Relaxed structures: Cs3RbPd2H4

In Cs3RbPd2H4, every Rb atom was replaced by Li, Na or K. Each began in the structure of Cs3RbPd2H4, and the atoms and the lattice relaxed within its symmetry.

Cs3RbPd2H4 (Amm2), relaxed in PBEsol (VASP):
{"group": "Amm2", "cell": {"a": 6.181, "b": 6.185, "c": 13.054}, "sites": [["Cs", "2a", 0, 0, 0.6382], ["Cs", "2b", 0.5, 0, 0.1364], ["Cs", "2b", 0.5, 0, 0.8587], ["H", "2a", 0, 0, 0.1337], ["H", "2a", 0, 0, 0.8753], ["H", "2b", 0.5, 0, 0.3671], ["H", "2b", 0.5, 0, 0.6246], ["Pd", "2a", 0, 0, 0.0037], ["Pd", "2b", 0.5, 0, 0.4957], ["Rb", "2a", 0, 0, 0.3668]]}

Cs3RbPd2H4 (Amm2), relaxed in vdW-DF3-opt1 (Quantum ESPRESSO):
{"group": "Amm2", "cell": {"a": 6.148, "b": 6.151, "c": 12.966}, "sites": [["Cs", "2a", 0, 0, 0.6396], ["Cs", "2b", 0.5, 0, 0.1369], ["Cs", "2b", 0.5, 0, 0.8569], ["H", "2a", 0, 0, 0.1364], ["H", "2a", 0, 0, 0.8746], ["H", "2b", 0.5, 0, 0.3649], ["H", "2b", 0.5, 0, 0.6254], ["Pd", "2a", 0, 0, 0.0045], ["Pd", "2b", 0.5, 0, 0.4949], ["Rb", "2a", 0, 0, 0.3659]]}

Cs3LiPd2H4 (Amm2), unstable to distortion according to a learned potential, relaxed in vdW-DF3-opt1 (Quantum ESPRESSO):
{"group": "Amm2", "cell": {"a": 5.763, "b": 5.743, "c": 13.773}, "sites": [["Cs", "2a", 0, 0, 0.6587], ["Cs", "2b", 0.5, 0, 0.1381], ["Cs", "2b", 0.5, 0, 0.8523], ["H", "2a", 0, 0, 0.1095], ["H", "2a", 0, 0, 0.8659], ["H", "2b", 0.5, 0, 0.3646], ["H", "2b", 0.5, 0, 0.6094], ["Li", "2a", 0, 0, 0.4289], ["Pd", "2a", 0, 0, 0.9867], ["Pd", "2b", 0.5, 0, 0.4859]]}

Cs3LiPd2H4 (Amm2), unstable to distortion according to a learned potential, relaxed in r2SCAN (GPAW):
{"group": "Amm2", "cell": {"a": 5.894, "b": 5.864, "c": 14.082}, "sites": [["Cs", "2a", 0, 0, 0.6583], ["Cs", "2b", 0.5, 0, 0.1359], ["Cs", "2b", 0.5, 0, 0.8544], ["H", "2a", 0, 0, 0.1049], ["H", "2a", 0, 0, 0.8678], ["H", "2b", 0.5, 0, 0.369], ["H", "2b", 0.5, 0, 0.6073], ["Li", "2a", 0, 0, 0.4301], ["Pd", "2a", 0, 0, 0.9854], ["Pd", "2b", 0.5, 0, 0.4869]]}

Cs3NaPd2H4 (Amm2), unstable to distortion according to a learned potential, relaxed in vdW-DF3-opt1 (Quantum ESPRESSO):
{"group": "Amm2", "cell": {"a": 5.917, "b": 5.912, "c": 13.45}, "sites": [["Cs", "2a", 0, 0, 0.6532], ["Cs", "2b", 0.5, 0, 0.1373], ["Cs", "2b", 0.5, 0, 0.855], ["H", "2a", 0, 0, 0.1188], ["H", "2a", 0, 0, 0.8682], ["H", "2b", 0.5, 0, 0.3637], ["H", "2b", 0.5, 0, 0.6147], ["Na", "2a", 0, 0, 0.4086], ["Pd", "2a", 0, 0, 0.9923], ["Pd", "2b", 0.5, 0, 0.4883]]}

Cs3NaPd2H4 (Amm2), unstable to distortion according to a learned potential, relaxed in r2SCAN (GPAW):
{"group": "Amm2", "cell": {"a": 6.033, "b": 6.021, "c": 13.826}, "sites": [["Cs", "2a", 0, 0, 0.3464], ["Cs", "2b", 0.5, 0, 0.1432], ["Cs", "2b", 0.5, 0, 0.8639], ["H", "2a", 0, 0, 0.1309], ["H", "2a", 0, 0, 0.8884], ["H", "2b", 0.5, 0, 0.3884], ["H", "2b", 0.5, 0, 0.6317], ["Na", "2a", 0, 0, 0.5858], ["Pd", "2a", 0, 0, 0.0105], ["Pd", "2b", 0.5, 0, 0.511]]}

Cs3KPd2H4 (Amm2), relaxed in vdW-DF3-opt1 (Quantum ESPRESSO):
{"group": "Amm2", "cell": {"a": 6.095, "b": 6.106, "c": 12.877}, "sites": [["Cs", "2a", 0, 0, 0.641], ["Cs", "2b", 0.5, 0, 0.1352], ["Cs", "2b", 0.5, 0, 0.8538], ["H", "2a", 0, 0, 0.1409], ["H", "2a", 0, 0, 0.8767], ["H", "2b", 0.5, 0, 0.3606], ["H", "2b", 0.5, 0, 0.6224], ["K", "2a", 0, 0, 0.3713], ["Pd", "2a", 0, 0, 0.007], ["Pd", "2b", 0.5, 0, 0.4911]]}

Cs3KPd2H4 (Amm2), relaxed in r2SCAN (GPAW):
{"group": "Amm2", "cell": {"a": 6.238, "b": 6.25, "c": 13.151}, "sites": [["Cs", "2a", 0, 0, 0.6409], ["Cs", "2b", 0.5, 0, 0.1353], ["Cs", "2b", 0.5, 0, 0.8552], ["H", "2a", 0, 0, 0.1357], ["H", "2a", 0, 0, 0.8783], ["H", "2b", 0.5, 0, 0.3638], ["H", "2b", 0.5, 0, 0.6192], ["K", "2a", 0, 0, 0.3751], ["Pd", "2a", 0, 0, 0.0054], ["Pd", "2b", 0.5, 0, 0.491]]}

Cs3KPd2H4 (Amm2), held on the lattice of Cs3RbPd2H4, relaxed in PBEsol (VASP):
{"group": "Amm2", "cell": {"a": 6.182, "b": 6.185, "c": 13.055}, "sites": [["Cs", "2a", 0, 0, 0.6392], ["Cs", "2b", 0.5, 0, 0.1352], ["Cs", "2b", 0.5, 0, 0.8572], ["H", "2a", 0, 0, 0.1355], ["H", "2a", 0, 0, 0.8767], ["H", "2b", 0.5, 0, 0.3641], ["H", "2b", 0.5, 0, 0.6215], ["K", "2a", 0, 0, 0.3734], ["Pd", "2a", 0, 0, 0.0049], ["Pd", "2b", 0.5, 0, 0.4924]]}

Cs3KPd2H4 (Amm2), held on the lattice of Cs3RbPd2H4, relaxed in vdW-DF3-opt1 (Quantum ESPRESSO):
{"group": "Amm2", "cell": {"a": 6.148, "b": 6.151, "c": 12.965}, "sites": [["Cs", "2a", 0, 0, 0.64], ["Cs", "2b", 0.5, 0, 0.135], ["Cs", "2b", 0.5, 0, 0.8549], ["H", "2a", 0, 0, 0.1398], ["H", "2a", 0, 0, 0.8772], ["H", "2b", 0.5, 0, 0.3616], ["H", "2b", 0.5, 0, 0.622], ["K", "2a", 0, 0, 0.3714], ["Pd", "2a", 0, 0, 0.0068], ["Pd", "2b", 0.5, 0, 0.4913]]}

Cs3KPd2H4 (Amm2), held on the lattice of Cs3RbPd2H4, relaxed in r2SCAN (GPAW):
{"group": "Amm2", "cell": {"a": 6.3, "b": 6.304, "c": 13.215}, "sites": [["Cs", "2a", 0, 0, 0.6401], ["Cs", "2b", 0.5, 0, 0.135], ["Cs", "2b", 0.5, 0, 0.8562], ["H", "2a", 0, 0, 0.1348], ["H", "2a", 0, 0, 0.8785], ["H", "2b", 0.5, 0, 0.3646], ["H", "2b", 0.5, 0, 0.619], ["K", "2a", 0, 0, 0.3754], ["Pd", "2a", 0, 0, 0.0051], ["Pd", "2b", 0.5, 0, 0.4913]]}
